Relaxed structures from a DFT study of the reaction AsH3(g) → AsH2* + H* (dissociative adsorption) at the two atoms of one dimer (bare As and bare As) on clean InAs(001)-β2(2×4)

They can include metastable forms and reference structures, such as a clean host or a free molecule. Learned potentials proposed many of the starting structures, and made any amorphous part.

A slab (As56H24In44), relaxed in r2SCAN+rVV10 with the first 56 atoms held:
124
Lattice="17.2042 0 0 0 17.2042 0 0 0 27.5" pbc="T T F"
H 0.987 0 6
H 3.314 0 6
H 7.615 0 6
H 9.589 0 6
H 11.916 0 6
H 16.217 0 6
H 3.314 4.301 6
H 5.288 4.301 6
H 7.615 4.301 6
H 11.916 4.301 6
H 13.89 4.301 6
H 16.217 4.301 6
H 0.987 8.602 6
H 3.314 8.602 6
H 7.615 8.602 6
H 9.589 8.602 6
H 11.916 8.602 6
H 16.217 8.602 6
H 3.314 12.903 6
H 5.288 12.903 6
H 7.615 12.903 6
H 11.916 12.903 6
H 13.89 12.903 6
H 16.217 12.903 6
As 2.15 0 6.994
As 6.452 0 6.994
As 10.753 0 6.994
As 15.054 0 6.994
As 2.15 4.301 6.994
As 6.452 4.301 6.994
As 10.753 4.301 6.994
As 15.054 4.301 6.994
As 2.15 8.602 6.994
As 6.452 8.602 6.994
As 10.753 8.602 6.994
As 15.054 8.602 6.994
As 2.15 12.903 6.994
As 6.452 12.903 6.994
As 10.753 12.903 6.994
As 15.054 12.903 6.994
In 2.15 2.15 8.514
In 6.452 2.15 8.514
In 10.753 2.15 8.514
In 15.054 2.15 8.514
In 2.15 6.452 8.514
In 6.452 6.452 8.514
In 10.753 6.452 8.514
In 15.054 6.452 8.514
In 2.15 10.753 8.514
In 6.452 10.753 8.514
In 10.753 10.753 8.514
In 15.054 10.753 8.514
In 2.15 15.054 8.514
In 6.452 15.054 8.514
In 10.753 15.054 8.514
In 15.054 15.054 8.514
As 12.895 2.108 9.97
As 4.325 2.179 10.026
As 0.049 2.254 9.964
As 8.621 2.254 10.02
As 8.621 6.347 10.023
As 4.326 6.422 10.029
As 12.895 10.71 9.97
As 4.325 10.781 10.026
As 0.049 10.856 9.964
As 8.621 10.856 10.02
As 8.621 14.949 10.023
As 4.326 15.024 10.028
As 12.97 6.444 10.138
As 17.192 6.414 10.128
As 12.97 15.046 10.138
As 17.192 15.016 10.128
In 8.698 0 11.36
In 8.697 8.602 11.36
In 4.382 0 11.461
In 16.979 0.124 11.471
In 4.382 8.602 11.461
In 16.979 8.726 11.471
In 13.326 0.074 11.56
In 13.162 4.179 11.6
In 4.433 4.299 11.634
In 13.325 8.676 11.561
In 13.163 12.781 11.6
In 4.434 12.901 11.634
In 17.137 4.229 11.699
In 8.673 4.298 11.705
In 17.136 12.831 11.698
In 8.674 12.9 11.705
As 2.094 0.008 12.839
As 6.566 0 12.848
As 10.944 -0.001 12.804
As 2.094 8.611 12.839
As 6.566 8.601 12.849
As 10.944 8.601 12.804
As 2.252 4.298 13.206
As 10.88 4.289 13.219
As 2.252 12.9 13.205
As 10.881 12.891 13.219
As 15.176 0.913 13.259
As 15.12 3.415 13.252
As 6.534 4.297 13.326
As 15.176 9.514 13.26
As 15.12 12.016 13.251
As 6.534 12.899 13.325
In 2.896 1.987 14.334
In 10.194 1.98 14.327
In 2.895 6.617 14.317
In 10.193 6.608 14.312
In 2.895 10.59 14.334
In 10.194 10.582 14.327
In 2.894 15.219 14.317
In 10.193 15.211 14.311
In 6.553 1.903 14.657
In 6.55 6.691 14.651
In 6.553 10.505 14.656
In 6.551 15.294 14.65
As 4.463 1.237 16.248
As 4.457 7.358 16.239
As 8.644 7.35 16.248
As 4.462 9.841 16.248
As 4.458 15.958 16.238
As 8.645 15.953 16.248
As 8.643 1.231 16.256
As 8.643 9.833 16.256

A slab (As57H27In44), relaxed in r2SCAN+rVV10 with the first 56 atoms held:
128
Lattice="17.2042 0 0 0 17.2042 0 0 0 27.5" pbc="T T F"
H 0.987 0 6
H 3.314 0 6
H 7.615 0 6
H 9.589 0 6
H 11.916 0 6
H 16.217 0 6
H 3.314 4.301 6
H 5.288 4.301 6
H 7.615 4.301 6
H 11.916 4.301 6
H 13.89 4.301 6
H 16.217 4.301 6
H 0.987 8.602 6
H 3.314 8.602 6
H 7.615 8.602 6
H 9.589 8.602 6
H 11.916 8.602 6
H 16.217 8.602 6
H 3.314 12.903 6
H 5.288 12.903 6
H 7.615 12.903 6
H 11.916 12.903 6
H 13.89 12.903 6
H 16.217 12.903 6
As 2.15 0 6.994
As 6.452 0 6.994
As 10.753 0 6.994
As 15.054 0 6.994
As 2.15 4.301 6.994
As 6.452 4.301 6.994
As 10.753 4.301 6.994
As 15.054 4.301 6.994
As 2.15 8.602 6.994
As 6.452 8.602 6.994
As 10.753 8.602 6.994
As 15.054 8.602 6.994
As 2.15 12.903 6.994
As 6.452 12.903 6.994
As 10.753 12.903 6.994
As 15.054 12.903 6.994
In 2.15 2.15 8.514
In 6.452 2.15 8.514
In 10.753 2.15 8.514
In 15.054 2.15 8.514
In 2.15 6.452 8.514
In 6.452 6.452 8.514
In 10.753 6.452 8.514
In 15.054 6.452 8.514
In 2.15 10.753 8.514
In 6.452 10.753 8.514
In 10.753 10.753 8.514
In 15.054 10.753 8.514
In 2.15 15.054 8.514
In 6.452 15.054 8.514
In 10.753 15.054 8.514
In 15.054 15.054 8.514
As 12.896 2.111 9.97
As 4.325 2.179 10.026
As 0.049 2.254 9.964
As 8.621 2.255 10.019
As 4.326 6.421 10.029
As 8.62 6.354 10.024
As 12.896 10.714 9.973
As 4.325 10.779 10.026
As 0.048 10.852 9.964
As 8.62 10.858 10.018
As 8.621 14.943 10.024
As 4.326 15.023 10.028
As 12.972 6.443 10.136
As 17.191 6.412 10.13
As 12.971 15.05 10.136
As 17.192 15.02 10.127
In 8.697 8.61 11.366
In 8.695 17.202 11.352
In 4.384 -0.001 11.46
In 16.979 0.126 11.474
In 4.384 8.601 11.463
In 16.986 8.723 11.474
In 13.327 0.077 11.559
In 13.161 4.18 11.6
In 4.435 4.298 11.634
In 13.308 8.674 11.562
In 13.143 12.789 11.603
In 4.441 12.899 11.633
In 17.135 4.227 11.7
In 8.673 4.302 11.701
In 17.151 12.833 11.689
In 8.677 12.893 11.711
As 2.095 0.008 12.839
As 10.943 0.005 12.795
As 2.095 8.607 12.842
As 10.936 8.6 12.797
As 6.568 17.202 12.847
As 6.565 8.601 12.853
As 2.253 4.296 13.206
As 10.88 4.292 13.218
As 15.127 12.028 13.232
As 2.256 12.898 13.203
As 10.878 12.891 13.215
As 15.175 0.913 13.263
As 15.119 3.416 13.255
As 6.535 4.297 13.327
As 15.172 9.522 13.251
As 6.537 12.893 13.327
In 2.901 1.986 14.334
In 10.194 1.982 14.321
In 2.899 6.612 14.319
In 10.184 6.611 14.306
In 2.895 10.588 14.334
In 2.899 15.217 14.311
In 10.206 15.213 14.299
In 10.358 10.569 14.422
In 6.559 15.287 14.643
In 6.557 1.902 14.653
In 6.553 6.692 14.656
In 6.559 10.502 14.665
H 14.06 11.072 15.942
As 12.7 10.463 16.148
As 4.468 1.23 16.246
As 4.456 7.36 16.242
As 4.455 9.845 16.249
As 8.634 9.847 16.249
As 8.655 15.949 16.238
As 4.465 15.951 16.232
As 8.648 1.228 16.252
As 8.649 7.362 16.251
H 13.155 9.12 16.651
H 12.418 11.058 17.504

A slab (As57H27In44), relaxed in r2SCAN+rVV10 with the first 56 atoms held:
128
Lattice="17.2042 0 0 0 17.2042 0 0 0 27.5" pbc="T T F"
H 0.987 0 6
H 3.314 0 6
H 7.615 0 6
H 9.589 0 6
H 11.916 0 6
H 16.217 0 6
H 3.314 4.301 6
H 5.288 4.301 6
H 7.615 4.301 6
H 11.916 4.301 6
H 13.89 4.301 6
H 16.217 4.301 6
H 0.987 8.602 6
H 3.314 8.602 6
H 7.615 8.602 6
H 9.589 8.602 6
H 11.916 8.602 6
H 16.217 8.602 6
H 3.314 12.903 6
H 5.288 12.903 6
H 7.615 12.903 6
H 11.916 12.903 6
H 13.89 12.903 6
H 16.217 12.903 6
As 2.15 0 6.994
As 6.452 0 6.994
As 10.753 0 6.994
As 15.054 0 6.994
As 2.15 4.301 6.994
As 6.452 4.301 6.994
As 10.753 4.301 6.994
As 15.054 4.301 6.994
As 2.15 8.602 6.994
As 6.452 8.602 6.994
As 10.753 8.602 6.994
As 15.054 8.602 6.994
As 2.15 12.903 6.994
As 6.452 12.903 6.994
As 10.753 12.903 6.994
As 15.054 12.903 6.994
In 2.15 2.15 8.514
In 6.452 2.15 8.514
In 10.753 2.15 8.514
In 15.054 2.15 8.514
In 2.15 6.452 8.514
In 6.452 6.452 8.514
In 10.753 6.452 8.514
In 15.054 6.452 8.514
In 2.15 10.753 8.514
In 6.452 10.753 8.514
In 10.753 10.753 8.514
In 15.054 10.753 8.514
In 2.15 15.054 8.514
In 6.452 15.054 8.514
In 10.753 15.054 8.514
In 15.054 15.054 8.514
As 12.895 2.109 9.971
As 4.324 2.177 10.024
As 0.049 2.254 9.964
As 8.621 2.252 10.019
As 8.622 6.35 10.022
As 4.325 6.426 10.027
As 12.895 10.71 9.971
As 4.326 10.779 10.027
As 0.049 10.854 9.964
As 8.621 10.855 10.021
As 4.326 15.027 10.029
As 8.621 14.951 10.024
As 12.97 6.443 10.138
As 17.193 6.414 10.128
As 12.969 15.045 10.138
As 17.193 15.017 10.127
In 8.693 0 11.363
In 8.695 8.603 11.363
In 4.384 0.002 11.466
In 16.98 0.125 11.473
In 4.387 8.602 11.467
In 16.98 8.724 11.472
In 13.328 0.074 11.559
In 13.164 4.179 11.602
In 4.438 4.3 11.625
In 13.329 8.676 11.56
In 13.162 12.78 11.603
In 4.436 12.902 11.628
In 17.135 4.228 11.701
In 8.674 4.299 11.698
In 17.134 12.831 11.695
In 8.676 12.901 11.704
As 2.095 0.012 12.84
As 10.944 0.002 12.802
As 2.097 8.607 12.841
As 10.945 8.602 12.803
As 6.566 0.015 12.857
As 6.568 8.578 12.858
As 2.258 4.3 13.205
As 10.879 4.29 13.217
As 2.251 12.901 13.197
As 10.881 12.893 13.22
As 15.176 0.911 13.262
As 15.12 3.413 13.257
As 6.534 4.298 13.313
As 15.177 9.514 13.261
As 15.122 12.016 13.254
As 6.536 12.9 13.322
In 2.899 1.991 14.336
In 10.193 1.982 14.326
In 2.899 6.615 14.322
In 10.193 6.61 14.31
In 2.893 10.593 14.329
In 10.196 10.582 14.327
In 2.891 15.216 14.31
In 10.194 15.215 14.31
In 6.556 10.5 14.645
In 6.552 15.297 14.645
In 6.552 1.926 14.67
In 6.551 6.666 14.674
As 4.459 1.222 16.247
As 4.455 7.375 16.244
As 4.464 9.855 16.241
As 4.455 15.945 16.234
As 8.644 15.952 16.248
As 8.643 1.229 16.256
As 8.65 7.352 16.252
As 8.643 9.835 16.255
As 6.118 4.291 17.636
H 4.697 4.346 18.15
H 6.494 3.148 18.555
H 6.596 5.355 18.603

A slab (As57H27In44), relaxed in r2SCAN+rVV10 with the first 56 atoms held:
128
Lattice="17.2042 0 0 0 17.2042 0 0 0 27.5" pbc="T T F"
H 0.987 0 6
H 3.314 0 6
H 7.615 0 6
H 9.589 0 6
H 11.916 0 6
H 16.217 0 6
H 3.314 4.301 6
H 5.288 4.301 6
H 7.615 4.301 6
H 11.916 4.301 6
H 13.89 4.301 6
H 16.217 4.301 6
H 0.987 8.602 6
H 3.314 8.602 6
H 7.615 8.602 6
H 9.589 8.602 6
H 11.916 8.602 6
H 16.217 8.602 6
H 3.314 12.903 6
H 5.288 12.903 6
H 7.615 12.903 6
H 11.916 12.903 6
H 13.89 12.903 6
H 16.217 12.903 6
As 2.15 0 6.994
As 6.452 0 6.994
As 10.753 0 6.994
As 15.054 0 6.994
As 2.15 4.301 6.994
As 6.452 4.301 6.994
As 10.753 4.301 6.994
As 15.054 4.301 6.994
As 2.15 8.602 6.994
As 6.452 8.602 6.994
As 10.753 8.602 6.994
As 15.054 8.602 6.994
As 2.15 12.903 6.994
As 6.452 12.903 6.994
As 10.753 12.903 6.994
As 15.054 12.903 6.994
In 2.15 2.15 8.514
In 6.452 2.15 8.514
In 10.753 2.15 8.514
In 15.054 2.15 8.514
In 2.15 6.452 8.514
In 6.452 6.452 8.514
In 10.753 6.452 8.514
In 15.054 6.452 8.514
In 2.15 10.753 8.514
In 6.452 10.753 8.514
In 10.753 10.753 8.514
In 15.054 10.753 8.514
In 2.15 15.054 8.514
In 6.452 15.054 8.514
In 10.753 15.054 8.514
In 15.054 15.054 8.514
As 12.895 2.107 9.97
As 4.325 2.178 10.025
As 0.049 2.254 9.964
As 8.621 2.25 10.022
As 4.326 6.423 10.028
As 8.622 6.35 10.025
As 12.895 10.708 9.97
As 4.325 10.782 10.026
As 0.049 10.856 9.964
As 8.62 10.854 10.02
As 4.326 15.023 10.029
As 8.621 14.951 10.023
As 12.969 6.445 10.138
As 17.192 6.414 10.128
As 12.97 15.048 10.137
As 17.192 15.016 10.128
In 8.703 8.604 11.366
In 8.703 17.202 11.366
In 4.383 -0.001 11.461
In 16.977 0.124 11.471
In 4.383 8.603 11.461
In 16.977 8.726 11.471
In 13.322 0.075 11.564
In 13.162 4.179 11.598
In 4.43 4.299 11.63
In 13.322 8.676 11.564
In 13.163 12.781 11.594
In 4.435 12.901 11.635
In 17.135 4.229 11.698
In 8.674 4.298 11.702
In 17.135 12.831 11.698
In 8.678 12.9 11.7
As 2.094 0.009 12.837
As 2.094 8.611 12.837
As 6.567 8.603 12.849
As 10.946 8.613 12.815
As 6.567 17.202 12.849
As 10.947 17.19 12.816
As 2.251 4.299 13.204
As 10.882 4.289 13.215
As 2.252 12.901 13.204
As 10.883 12.891 13.209
As 15.175 0.913 13.26
As 15.119 3.416 13.252
As 6.531 4.298 13.319
As 15.175 9.516 13.26
As 15.118 12.018 13.251
As 6.539 12.9 13.326
In 2.894 1.988 14.333
In 10.197 1.979 14.321
In 2.893 6.617 14.315
In 10.195 6.609 14.305
In 2.894 10.59 14.332
In 10.197 10.599 14.344
In 2.893 15.219 14.315
In 10.195 15.192 14.331
In 6.546 6.688 14.646
In 6.548 1.908 14.65
In 6.551 10.507 14.657
In 6.549 15.293 14.652
As 4.461 1.237 16.246
As 8.64 7.332 16.243
As 4.455 7.358 16.237
As 4.46 9.841 16.247
As 4.454 15.958 16.238
As 8.639 15.974 16.248
As 8.638 1.251 16.25
As 8.638 9.812 16.254
As 10.208 12.896 17.626
H 8.891 12.896 18.37
H 10.781 11.791 18.493
H 10.784 13.995 18.498
